Relaxed surfaces of Cu12RhGa3 (P4/mmm)

Miller indices refer to the conventional cell with roughly a = 3.6 Å, c = 14.7 Å. A slab's termination, or an adsorbate's site, needn't be the most stable one. Unless it was free, the lattice is the bulk crystal's, which may come from another functional.

A (114) slab (48 Cu, 12 Ga and 4 Rh atoms), relaxed in RPBE:
64
Lattice="5.2431 0 0 0 18.4343 0 0 0 20.9411" pbc="T T F"
Ga 0 3.047 6.941
Ga 0 12.389 7.084
Cu 1.3 0.775 7.201
Cu 3.943 0.775 7.201
Cu 2.622 3.07 7.2
Cu 1.292 5.314 7.196
Cu 3.951 5.314 7.196
Ga 2.622 7.797 7.187
Cu 1.292 10.09 7.301
Cu 3.951 10.09 7.301
Cu 2.622 12.383 7.292
Cu 1.312 14.652 7.311
Cu 3.931 14.652 7.311
Cu 0 16.921 7.286
Cu 2.622 16.917 7.27
Rh 0 7.678 7.451
Cu 0 1.609 9.345
Ga 2.622 1.551 9.298
Cu 1.305 3.85 9.334
Cu 3.938 3.85 9.334
Rh 2.622 6.251 9.337
Cu 1.307 17.707 9.34
Cu 3.936 17.707 9.34
Cu 0 10.894 9.448
Ga 2.622 10.941 9.44
Cu 0 15.428 9.403
Cu 2.622 15.426 9.38
Ga 0 6.197 9.464
Cu 1.319 8.644 9.501
Cu 3.924 8.644 9.501
Cu 1.297 13.185 9.465
Cu 3.946 13.185 9.465
Cu 1.302 2.334 11.44
Cu 3.941 2.334 11.44
Ga 0 0.037 11.501
Cu 2.622 0.084 11.493
Ga 2.622 4.781 11.477
Cu 2.622 13.984 11.538
Cu 1.324 16.227 11.476
Cu 3.919 16.227 11.476
Rh 0 4.727 11.604
Cu 1.317 7.128 11.607
Cu 3.927 7.128 11.607
Ga 0 9.427 11.643
Cu 2.622 9.369 11.596
Cu 1.315 11.705 11.601
Cu 3.929 11.705 11.601
Cu 0 13.986 11.561
Rh 2.622 3.3 13.49
Cu 1.329 0.888 13.64
Cu 3.914 0.888 13.64
Cu 1.31 14.76 13.63
Cu 3.933 14.76 13.63
Cu 0 17.029 13.649
Cu 1.329 5.664 13.745
Cu 3.914 5.664 13.745
Cu 0 7.908 13.741
Cu 1.322 10.203 13.74
Cu 3.921 10.203 13.74
Cu 0 12.495 13.671
Cu 2.622 12.491 13.655
Ga 0 3.181 13.754
Ga 2.622 17.024 13.857
Ga 2.622 7.931 14

A (114) slab with H added as an adsorbate (48 Cu, 12 Ga, 1 H and 4 Rh atoms), relaxed in RPBE with the first 32 atoms held:
65
Lattice="5.2431 0 0 0 18.4343 0 0 0 20.9411" pbc="T T F"
Ga 0 3.047 5.691
Ga 0 12.389 5.834
Cu 2.622 3.07 5.95
Cu 1.292 5.314 5.946
Cu 3.951 5.314 5.946
Ga 2.622 7.797 5.937
Cu 1.3 0.775 5.951
Cu 3.943 0.775 5.951
Cu 2.622 12.383 6.042
Cu 0 16.921 6.036
Cu 2.622 16.917 6.02
Cu 1.292 10.09 6.051
Cu 3.951 10.09 6.051
Cu 1.312 14.652 6.061
Cu 3.931 14.652 6.061
Rh 0 7.678 6.201
Ga 2.622 1.551 8.048
Cu 0 1.609 8.095
Cu 1.305 3.85 8.084
Cu 3.938 3.85 8.084
Rh 2.622 6.251 8.087
Cu 2.622 15.426 8.13
Cu 1.307 17.707 8.09
Cu 3.936 17.707 8.09
Ga 0 6.197 8.214
Cu 0 10.894 8.198
Ga 2.622 10.941 8.19
Cu 1.297 13.185 8.215
Cu 3.946 13.185 8.215
Cu 0 15.428 8.153
Cu 1.319 8.644 8.251
Cu 3.924 8.644 8.251
Ga 0 0.027 10.243
Cu 2.622 0.084 10.245
Cu 1.306 2.339 10.199
Cu 3.937 2.339 10.199
Ga 2.622 4.755 10.228
Cu 1.325 16.226 10.222
Cu 3.918 16.226 10.222
Rh 0 4.742 10.343
Cu 2.622 9.375 10.335
Cu 0 13.994 10.307
Cu 2.622 13.984 10.284
Cu 1.325 7.113 10.373
Cu 3.918 7.113 10.373
Ga 0 9.414 10.393
Cu 1.311 11.711 10.352
Cu 3.932 11.711 10.352
Rh 2.622 3.309 12.298
Cu 1.331 0.877 12.382
Cu 3.912 0.877 12.382
Cu 0 12.501 12.422
Cu 2.622 12.489 12.409
Cu 1.311 14.758 12.378
Cu 3.933 14.758 12.378
Cu 0 17.023 12.397
Ga 0 3.16 12.485
Cu 1.322 5.656 12.541
Cu 3.921 5.656 12.541
Cu 0 7.884 12.494
Cu 1.314 10.212 12.483
Cu 3.929 10.212 12.483
Ga 2.622 17.01 12.596
Ga 2.622 7.97 12.713
H 2.622 4.704 13.385

A (114) slab with H added as an adsorbate (48 Cu, 12 Ga, 1 H and 4 Rh atoms), relaxed in RPBE with the first 32 atoms held:
65
Lattice="5.2431 0 0 0 18.4343 0 0 0 20.9411" pbc="T T F"
Ga 0 3.047 5.691
Ga 0 12.389 5.834
Cu 2.622 3.07 5.95
Cu 1.292 5.314 5.946
Cu 3.951 5.314 5.946
Ga 2.622 7.797 5.937
Cu 1.3 0.775 5.951
Cu 3.943 0.775 5.951
Cu 2.622 12.383 6.042
Cu 0 16.921 6.036
Cu 2.622 16.917 6.02
Cu 1.292 10.09 6.051
Cu 3.951 10.09 6.051
Cu 1.312 14.652 6.061
Cu 3.931 14.652 6.061
Rh 0 7.678 6.201
Ga 2.622 1.551 8.048
Cu 0 1.609 8.095
Cu 1.305 3.85 8.084
Cu 3.938 3.85 8.084
Rh 2.622 6.251 8.087
Cu 2.622 15.426 8.13
Cu 1.307 17.707 8.09
Cu 3.936 17.707 8.09
Ga 0 6.197 8.214
Cu 0 10.894 8.198
Ga 2.622 10.941 8.19
Cu 1.297 13.185 8.215
Cu 3.946 13.185 8.215
Cu 0 15.428 8.153
Cu 1.319 8.644 8.251
Cu 3.924 8.644 8.251
Cu 2.622 0.061 10.236
Cu 1.305 2.326 10.196
Cu 3.938 2.326 10.196
Ga 2.622 4.776 10.221
Cu 1.317 16.212 10.221
Cu 3.926 16.212 10.221
Ga 0 0.035 10.286
Cu 0 13.973 10.307
Cu 2.622 13.974 10.284
Rh 0 4.713 10.364
Cu 1.313 7.121 10.353
Cu 3.93 7.121 10.353
Ga 0 9.421 10.398
Cu 2.622 9.356 10.35
Cu 1.316 11.697 10.356
Cu 3.927 11.697 10.356
Rh 2.622 3.277 12.297
Cu 1.315 0.866 12.434
Cu 3.928 0.866 12.434
Cu 0 12.478 12.425
Cu 2.622 12.475 12.413
Cu 1.304 14.736 12.377
Cu 3.939 14.736 12.377
Cu 0 17.021 12.411
Ga 0 3.222 12.518
Cu 1.337 5.662 12.495
Cu 3.906 5.662 12.495
Cu 0 7.898 12.491
Cu 1.322 10.191 12.495
Cu 3.921 10.191 12.495
Ga 2.622 16.962 12.569
Ga 2.622 7.921 12.748
H 2.622 1.792 13.247

A (114) slab with CH3 added as an adsorbate (1 C, 48 Cu, 12 Ga, 3 H and 4 Rh atoms), relaxed in RPBE with the first 32 atoms held:
68
Lattice="5.2431 0 0 0 18.4343 0 0 0 20.9411" pbc="T T F"
Ga 0 3.047 5.691
Ga 0 12.389 5.834
Cu 2.622 3.07 5.95
Cu 1.292 5.314 5.946
Cu 3.951 5.314 5.946
Ga 2.622 7.797 5.937
Cu 1.3 0.775 5.951
Cu 3.943 0.775 5.951
Cu 2.622 12.383 6.042
Cu 0 16.921 6.036
Cu 2.622 16.917 6.02
Cu 1.292 10.09 6.051
Cu 3.951 10.09 6.051
Cu 1.312 14.652 6.061
Cu 3.931 14.652 6.061
Rh 0 7.678 6.201
Ga 2.622 1.551 8.048
Cu 0 1.609 8.095
Cu 1.305 3.85 8.084
Cu 3.938 3.85 8.084
Rh 2.622 6.251 8.087
Cu 2.622 15.426 8.13
Cu 1.307 17.707 8.09
Cu 3.936 17.707 8.09
Ga 0 6.197 8.214
Cu 0 10.894 8.198
Ga 2.622 10.941 8.19
Cu 1.297 13.185 8.215
Cu 3.946 13.185 8.215
Cu 0 15.428 8.153
Cu 1.319 8.644 8.251
Cu 3.924 8.644 8.251
Ga 0 0.026 10.237
Cu 2.622 0.076 10.241
Cu 1.318 2.339 10.196
Cu 3.925 2.339 10.196
Ga 2.622 4.748 10.243
Cu 1.324 16.225 10.221
Cu 3.919 16.225 10.221
Cu 2.622 9.385 10.319
Cu 0 13.994 10.307
Cu 2.622 13.985 10.283
Rh 0 4.754 10.355
Cu 1.328 7.11 10.388
Cu 3.915 7.11 10.388
Ga 0 9.419 10.388
Cu 1.311 11.717 10.351
Cu 3.932 11.717 10.351
Rh 2.622 3.295 12.312
Cu 1.333 0.855 12.378
Cu 3.91 0.855 12.378
Ga 0 3.113 12.401
Cu 0 12.507 12.425
Cu 2.622 12.493 12.41
Cu 1.311 14.757 12.379
Cu 3.932 14.757 12.379
Cu 0 17.017 12.396
Cu 0 7.888 12.492
Cu 1.309 10.227 12.48
Cu 3.934 10.227 12.48
Cu 1.341 5.628 12.552
Cu 3.902 5.628 12.552
Ga 2.622 8.004 12.649
Ga 2.622 16.998 12.596
C 2.622 4.775 14.229
H 2.622 3.733 14.601
H 1.74 5.268 14.68
H 3.503 5.268 14.68

A (114) slab with CH3 added as an adsorbate (1 C, 48 Cu, 12 Ga, 3 H and 4 Rh atoms), relaxed in RPBE with the first 32 atoms held:
68
Lattice="5.2431 0 0 0 18.4343 0 0 0 20.9411" pbc="T T F"
Ga 0 3.047 5.691
Ga 0 12.389 5.834
Cu 2.622 3.07 5.95
Cu 1.292 5.314 5.946
Cu 3.951 5.314 5.946
Ga 2.622 7.797 5.937
Cu 1.3 0.775 5.951
Cu 3.943 0.775 5.951
Cu 2.622 12.383 6.042
Cu 0 16.921 6.036
Cu 2.622 16.917 6.02
Cu 1.292 10.09 6.051
Cu 3.951 10.09 6.051
Cu 1.312 14.652 6.061
Cu 3.931 14.652 6.061
Rh 0 7.678 6.201
Ga 2.622 1.551 8.048
Cu 0 1.609 8.095
Cu 1.305 3.85 8.084
Cu 3.938 3.85 8.084
Rh 2.622 6.251 8.087
Cu 2.622 15.426 8.13
Cu 1.307 17.707 8.09
Cu 3.936 17.707 8.09
Ga 0 6.197 8.214
Cu 0 10.894 8.198
Ga 2.622 10.941 8.19
Cu 1.297 13.185 8.215
Cu 3.946 13.185 8.215
Cu 0 15.428 8.153
Cu 1.319 8.644 8.251
Cu 3.924 8.644 8.251
Ga 0 0.041 10.243
Cu 2.621 0.087 10.247
Cu 1.321 2.354 10.211
Cu 3.921 2.354 10.211
Cu 1.323 16.227 10.222
Cu 3.92 16.227 10.222
Rh 0 4.735 10.331
Ga 2.622 4.731 10.264
Cu 2.622 9.366 10.344
Cu 0 13.987 10.306
Cu 2.622 13.982 10.284
Cu 1.322 7.116 10.354
Cu 3.922 7.117 10.353
Ga 0 9.414 10.392
Cu 1.313 11.705 10.352
Cu 3.93 11.705 10.352
Cu 1.325 0.86 12.383
Cu 3.918 0.86 12.383
Rh 2.621 3.282 12.443
Cu 0 12.49 12.422
Cu 2.622 12.483 12.411
Cu 1.311 14.748 12.376
Cu 3.933 14.748 12.376
Cu 0 17.008 12.394
Ga 0 3.16 12.454
Cu 1.327 5.659 12.482
Cu 3.916 5.659 12.481
Cu 0 7.898 12.49
Cu 1.318 10.202 12.488
Cu 3.925 10.202 12.488
Ga 2.622 17 12.591
Ga 2.621 7.933 12.717
C 2.617 3.556 14.595
H 2.623 2.535 15
H 1.722 4.077 14.954
H 3.501 4.093 14.959

A (114) slab with CH3 added as an adsorbate (1 C, 48 Cu, 12 Ga, 3 H and 4 Rh atoms), relaxed in RPBE with the first 32 atoms held:
68
Lattice="5.2431 0 0 0 18.4343 0 0 0 20.9411" pbc="T T F"
Ga 0 3.047 5.691
Ga 0 12.389 5.834
Cu 2.622 3.07 5.95
Cu 1.292 5.314 5.946
Cu 3.951 5.314 5.946
Ga 2.622 7.797 5.937
Cu 1.3 0.775 5.951
Cu 3.943 0.775 5.951
Cu 2.622 12.383 6.042
Cu 0 16.921 6.036
Cu 2.622 16.917 6.02
Cu 1.292 10.09 6.051
Cu 3.951 10.09 6.051
Cu 1.312 14.652 6.061
Cu 3.931 14.652 6.061
Rh 0 7.678 6.201
Ga 2.622 1.551 8.048
Cu 0 1.609 8.095
Cu 1.305 3.85 8.084
Cu 3.938 3.85 8.084
Rh 2.622 6.251 8.087
Cu 2.622 15.426 8.13
Cu 1.307 17.707 8.09
Cu 3.936 17.707 8.09
Ga 0 6.197 8.214
Cu 0 10.894 8.198
Ga 2.622 10.941 8.19
Cu 1.297 13.185 8.215
Cu 3.946 13.185 8.215
Cu 0 15.428 8.153
Cu 1.319 8.644 8.251
Cu 3.924 8.644 8.251
Cu 2.622 0.076 10.245
Cu 1.304 2.33 10.192
Cu 3.943 2.327 10.19
Ga 2.622 4.77 10.222
Cu 1.325 16.224 10.208
Cu 3.922 16.221 10.213
Ga 0.002 0.029 10.252
Rh 5.24 4.721 10.345
Cu 1.318 7.108 10.339
Cu 1.327 11.698 10.334
Cu 0.01 13.965 10.327
Cu 2.622 13.958 10.306
Cu 3.931 7.13 10.352
Ga 0.032 9.432 10.412
Cu 2.611 9.374 10.363
Cu 3.942 11.721 10.411
Rh 2.63 3.298 12.239
Cu 1.321 14.822 12.346
Cu 1.332 0.893 12.391
Cu 3.918 0.894 12.389
Cu 3.931 10.134 12.449
Cu 3.939 14.761 12.355
Cu 5.242 17.04 12.397
Ga 0.007 3.187 12.511
Cu 1.335 5.65 12.49
Cu 3.923 5.655 12.491
Cu 0.019 7.891 12.483
Cu 0.043 12.489 12.486
Cu 2.6 12.467 12.483
Cu 1.332 10.237 12.566
Ga 2.631 17.035 12.599
Ga 2.62 7.9 12.704
C 1.356 11.868 14.251
H 0.461 12.398 14.628
H 1.345 10.869 14.719
H 2.224 12.405 14.674
